Relaxed structures from a DFT study of a free-standing (010) film of 6 cation layers cut from non-polar orthorhombic (Pbcn) ZrO2; indexed on a 5.0 × 5.6 × 5.2 Å cell, bare

They can include metastable forms, forms that only their symmetry keeps from distorting, and reference structures, such as a clean host or a free molecule. Many lattices were held, and may come from another functional. Learned potentials proposed many of the starting structures, and made any amorphous part.

A film (24 O and 12 Zr atoms), relaxed in r2SCAN+rVV10:
36
Lattice="5.0287 0 0 0 5.183 0 0 0 29" pbc="T T F"
O 1.247 0 7
O 3.761 2.592 7
Zr 2.504 1.296 7.932
Zr 5.019 3.888 7.933
O 3.762 0.001 8.857
O 1.247 2.591 8.857
O 1.247 0 9.609
O 3.762 2.594 9.609
Zr 5.02 1.297 10.571
Zr 2.506 3.889 10.573
O 3.76 0.005 11.559
O 1.245 2.595 11.56
O 1.247 0.003 12.197
O 3.759 2.597 12.197
Zr 2.507 1.296 13.192
Zr 5.022 3.887 13.193
O 1.245 2.587 14.195
O 3.76 5.18 14.194
O 3.76 2.589 14.806
O 1.245 5.179 14.805
Zr 5.023 1.298 15.807
Zr 2.508 3.89 15.808
O 3.763 0.004 16.802
O 1.25 2.594 16.803
O 1.25 0.002 17.44
O 3.764 2.596 17.441
Zr 2.509 1.298 18.427
Zr 5.024 3.889 18.429
O 3.765 0.002 19.391
O 1.249 2.591 19.391
O 3.762 2.59 20.143
O 1.248 5.18 20.143
Zr 5.016 1.29 21.067
Zr 2.502 3.881 21.068
O 1.244 2.587 22
O 3.759 5.178 22

A film (24 O and 12 Zr atoms), relaxed in r2SCAN+rVV10:
36
Lattice="5.0287 0 0 0 5.183 0 0 0 29" pbc="T T F"
O 1.255 0.007 6.992
O 3.769 2.599 6.991
Zr 2.515 1.304 7.924
Zr 0 3.896 7.924
O 3.764 0 8.849
O 1.249 2.592 8.849
O 3.762 2.589 9.603
O 1.247 5.181 9.604
Zr 5.025 1.3 10.567
Zr 2.511 3.892 10.567
O 3.77 0.002 11.555
O 1.256 2.593 11.555
O 1.257 0.001 12.195
O 3.772 2.592 12.195
Zr 2.515 1.296 13.191
Zr 0 3.887 13.191
O 3.776 0.005 14.194
O 1.262 2.596 14.194
O 1.261 0.004 14.806
O 3.775 2.595 14.806
Zr 5.025 1.292 15.808
Zr 2.511 3.883 15.808
O 3.765 0.001 16.805
O 1.251 2.592 16.805
O 1.251 0 17.444
O 3.765 2.592 17.444
Zr 2.511 1.292 18.433
Zr 5.025 3.883 18.433
O 1.254 2.589 19.396
O 3.768 5.18 19.397
O 1.259 0.003 20.151
O 3.773 2.595 20.151
Zr 0.009 1.307 21.076
Zr 2.524 3.899 21.076
O 3.778 0.01 22.009
O 1.264 2.602 22.008
